Relaxed point defects in Ag3NSeO3 (R3c)

Each is one defect in a periodic cell, named by the atoms that it adds and removes. Nearby atoms may have rearranged, and its site needn't be the most stable one. Unless it was free, the lattice is the bulk crystal's, which may come from another functional.

One interstitial Co atom (Ag24CoN8O24Se8, charge -2, atomic moments summing to 1 μB), loosely relaxed in r2SCAN:
65
Lattice="0 9.7713 3.8515 8.4622 -4.8857 3.8515 8.4622 4.8857 -3.8515" pbc="T T T"
N 8.389 4.736 -3.208
Se 8.489 4.732 -1.484
N 3.911 2.58 -1.351
N 12.871 2.529 -1.136
O 9.975 4.194 -0.899
O 8.336 6.3 -0.869
N 8.431 9.654 -0.933
O 7.295 3.8 -0.746
Ag 11.279 5.828 -0.141
Ag 6.446 6.762 0.031
Ag 7.878 1.903 0.178
Se 4.259 2.24 0.484
Se 12.742 2.488 0.569
N 12.534 7.396 0.608
N 4.554 7.035 0.839
Se 8.499 9.693 0.791
N 8.501 -0.026 0.95
O 4.569 3.881 0.919
O 11.269 1.868 1.135
O 13.929 1.49 1.249
O 2.793 1.985 1.336
O 12.892 3.99 1.322
O 5.576 1.562 1.407
O 9.641 8.634 1.438
O 8.905 11.223 1.373
O 7.023 9.345 1.501
Ag 6.095 11.514 1.649
Ag 13.201 -0.533 1.709
Ag 11.025 11.788 1.68
Ag 9.899 3.348 1.925
Ag 6.436 4.438 1.898
Co 3.654 10.675 1.871
Ag 4.965 -0.447 1.961
Ag 9.103 6.647 2.021
Ag 1.419 3.45 2.058
Ag 10.055 -2.527 2.183
Ag 14.84 4.575 2.209
Se 12.388 7.291 2.367
Se 4.42 7.422 2.564
Se 8.452 0.049 2.676
N 8.486 4.734 2.694
O 14.029 6.861 2.842
O 12.383 8.95 2.963
O 3.101 6.376 3.064
O 8.167 1.577 3.288
O 5.786 6.625 3.293
O 7.283 -0.956 3.354
O 9.913 -0.449 3.367
Ag 15.398 8.384 3.531
O 4.089 10.166 3.533
Ag 3.699 4.387 3.607
Ag 6.037 1.969 3.813
Ag 1.982 9.553 3.768
Ag 7.749 -3.019 3.912
Ag 12.15 3.925 3.89
Ag 10.457 9.374 3.919
Ag 11.508 0.832 4.019
Ag 7.142 8.253 3.955
O 11.334 5.837 4.175
Se 8.384 4.699 4.427
O 6.912 4.041 4.908
O 8.314 6.239 5.103
O 9.555 3.771 5.2
Ag 5.414 5.655 5.627
Ag 9.113 1.773 5.948

One interstitial Co atom (Ag24CoN8O24Se8, atomic moments summing to 1 μB), loosely relaxed in r2SCAN:
65
Lattice="0 9.7713 3.8515 8.4622 -4.8857 3.8515 8.4622 4.8857 -3.8515" pbc="T T T"
N 8.404 4.764 -2.887
N 12.586 2.741 -1.243
Se 8.425 4.829 -1.155
N 8.396 9.571 -1.038
O 8.057 6.352 -0.551
O 7.312 3.746 -0.492
O 9.915 4.415 -0.489
Ag 11.297 6.053 -0.056
Ag 6.035 6.846 0.022
Ag 8.13 1.801 0.082
O 5.959 11.046 0.441
Ag 7.136 12.854 0.445
Se 12.671 2.711 0.471
N 12.755 7.506 0.458
Se 4.268 2.736 0.553
N 4.087 7.376 0.742
Se 8.492 9.475 0.693
N 8.567 -0.187 0.829
O 5.506 1.581 0.983
O 13.971 1.796 1.066
O 2.9 1.961 1.24
O 11.31 2.015 1.185
O 12.889 4.241 1.154
O 9.857 8.596 1.152
O 7.22 8.706 1.446
O 8.704 10.999 1.403
Ag 13.255 -0.173 1.536
O 4.566 4.063 1.578
N 12.458 -2.026 1.828
Ag 4.798 -0.282 1.834
Ag 10.676 11.788 1.894
Ag 1.315 3.263 1.96
Ag 9.803 3.333 2.048
Ag 6.617 4.547 2.042
Ag 14.87 4.568 2.047
Ag 9.388 6.691 2.14
Se 13.157 7.697 2.128
Se 4.063 7.451 2.465
Se 8.519 -0.116 2.555
O 12.385 9.178 2.638
Ag 5.896 10.336 2.678
N 8.574 4.854 2.902
O 11.971 6.546 2.986
O 2.784 6.594 3.137
O 5.482 6.827 3.133
O 3.888 9.023 3.058
O 7.33 -1.087 3.225
O 9.984 -0.632 3.234
O 8.269 1.438 3.162
Ag 6.171 1.933 3.546
Ag 12.025 4.295 3.532
Ag 3.393 4.521 3.689
Ag 10.48 9.308 3.688
Ag 11.311 0.941 3.857
Ag 7.883 -3.086 3.984
Ag 7.088 8.102 4
Ag 1.926 9.447 3.987
Se 8.37 4.81 4.616
Co 12.793 6.562 4.617
O 6.816 4.401 5.074
O 8.554 6.361 5.279
O 9.449 3.798 5.407
Ag 5.463 6.098 5.636
Ag 10.497 7.069 5.772
Ag 8.831 1.78 5.946

One interstitial Co atom (Ag24CoN8O24Se8, charge +2, atomic moments summing to 2.8 μB), loosely relaxed in r2SCAN:
65
Lattice="0 9.7713 3.8515 8.4622 -4.8857 3.8515 8.4622 4.8857 -3.8515" pbc="T T T"
N 8.415 4.842 -2.912
Se 8.396 4.767 -1.177
N 12.62 2.543 -1.096
N 8.476 9.608 -1.061
O 7.223 3.718 -0.578
O 9.879 4.291 -0.532
O 8.094 6.3 -0.542
Ag 11.346 5.875 -0.119
Ag 7.938 1.729 0.028
Ag 6.111 6.846 0.097
Ag 16.016 1.921 0.393
N 12.786 7.374 0.531
Se 4.437 2.534 0.58
Se 12.637 2.477 0.626
Se 8.489 9.673 0.668
N 8.61 -0.176 0.823
N 4.193 7.45 0.818
O 2.942 1.927 1.241
O 5.563 1.492 1.33
O 13.841 1.471 1.283
O 11.213 1.861 1.267
O 12.919 3.994 1.313
O 9.695 8.704 1.332
O 8.726 11.234 1.263
O 4.567 4.018 1.408
O 7.039 9.148 1.361
Ag 13.282 -0.594 1.64
Ag 5.545 10.676 1.627
Ag 8.998 6.714 1.928
Ag 4.844 -0.46 1.97
Ag 9.77 3.348 1.963
Ag 14.977 4.393 1.993
Ag 10.701 11.719 2.015
Ag 1.44 3.281 2.087
Ag 6.513 4.522 2.134
Se 12.848 7.459 2.23
Se 8.59 -0.083 2.558
Se 4.176 7.462 2.551
N 8.488 4.831 2.827
O 11.579 6.431 2.925
O 14.259 6.851 2.901
O 12.521 8.982 2.867
O 8.384 1.484 3.135
O 7.355 -1.006 3.228
O 10.064 -0.593 3.216
O 2.952 6.493 3.186
O 5.62 6.859 3.191
O 3.922 8.992 3.205
Ag 10.06 -2.992 3.262
Ag 12.127 4.357 3.643
Ag 6.314 1.972 3.681
Ag 3.579 4.444 3.704
Ag 10.554 9.326 3.829
Ag 11.403 0.98 3.929
Ag 15.648 8.218 3.89
Ag 7.117 8.256 3.911
Ag 1.873 9.055 4.045
Se 8.62 4.845 4.539
Co 11.157 6.794 4.733
O 9.3 6.382 4.999
O 9.696 3.728 5.17
O 7.186 4.685 5.381
N 12.548 7.243 5.526
Ag 9.028 1.743 5.799
Ag 5.673 6.176 5.752
